Relaxed crystal structures

Sr2FeSiO6 (Fm-3m), relaxed in r2SCAN+U:
{"group": "Fm-3m", "cell": {"a": 7.617}, "sites": [["Sr", "8c", 0.25, 0.25, 0.25], ["Fe", "4a", 0, 0, 0], ["Si", "4b", 0.5, 0.5, 0.5], ["O", "24e", 0.265, 0, 0]]}

Sr2FeSiO6 (Fm-3m), relaxed in PBE+U:
{"group": "Fm-3m", "cell": {"a": 7.694}, "sites": [["Sr", "8c", 0.25, 0.25, 0.25], ["Fe", "4a", 0, 0, 0], ["Si", "4b", 0.5, 0.5, 0.5], ["O", "24e", 0.2652, 0, 0]]}

CuFeSiO4 (Imma), relaxed in r2SCAN+U:
{"group": "Imma", "cell": {"a": 5.513, "b": 5.708, "c": 8.886}, "sites": [["Cu", "4a", 0, 0, 0], ["Fe", "4d", 0.25, 0.25, 0.75], ["Si", "4e", 0, 0.25, 0.3843], ["O", "8h", 0, 0.0149, 0.2822], ["O", "8i", 0.2507, 0.25, 0.4927]]}

Li3Fe2Si2O8 (P1), relaxed in r2SCAN+U:
{"group": "P1", "cell": {"a": 6.171, "b": 5.412, "c": 4.929, "alpha": 88.88, "beta": 90.78, "gamma": 91.01}, "sites": [["Li", "1a", 0.25, 0.169, 0], ["Li", "1a", 0.2495, 0.8314, 0.4973], ["Li", "1a", 0.736, 0.8374, 0.4894], ["Fe", "1a", -0.0154, 0.3305, 0.5001], ["Fe", "1a", 0.5023, 0.6774, 0.9867], ["Si", "1a", -0.0001, 0.6704, -0.0101], ["Si", "1a", 0.4884, 0.336, 0.5174], ["O", "1a", 0.0185, 0.3894, 0.8725], ["O", "1a", 0.4894, 0.623, 0.4028], ["O", "1a", -0.0066, 0.6518, 0.327], ["O", "1a", 0.4803, 0.3339, 0.8417], ["O", "1a", 0.215, 0.829, 0.9012], ["O", "1a", 0.7859, 0.7977, 0.8711], ["O", "1a", 0.2624, 0.1906, 0.4017], ["O", "1a", 0.7086, 0.1928, 0.4209]]}
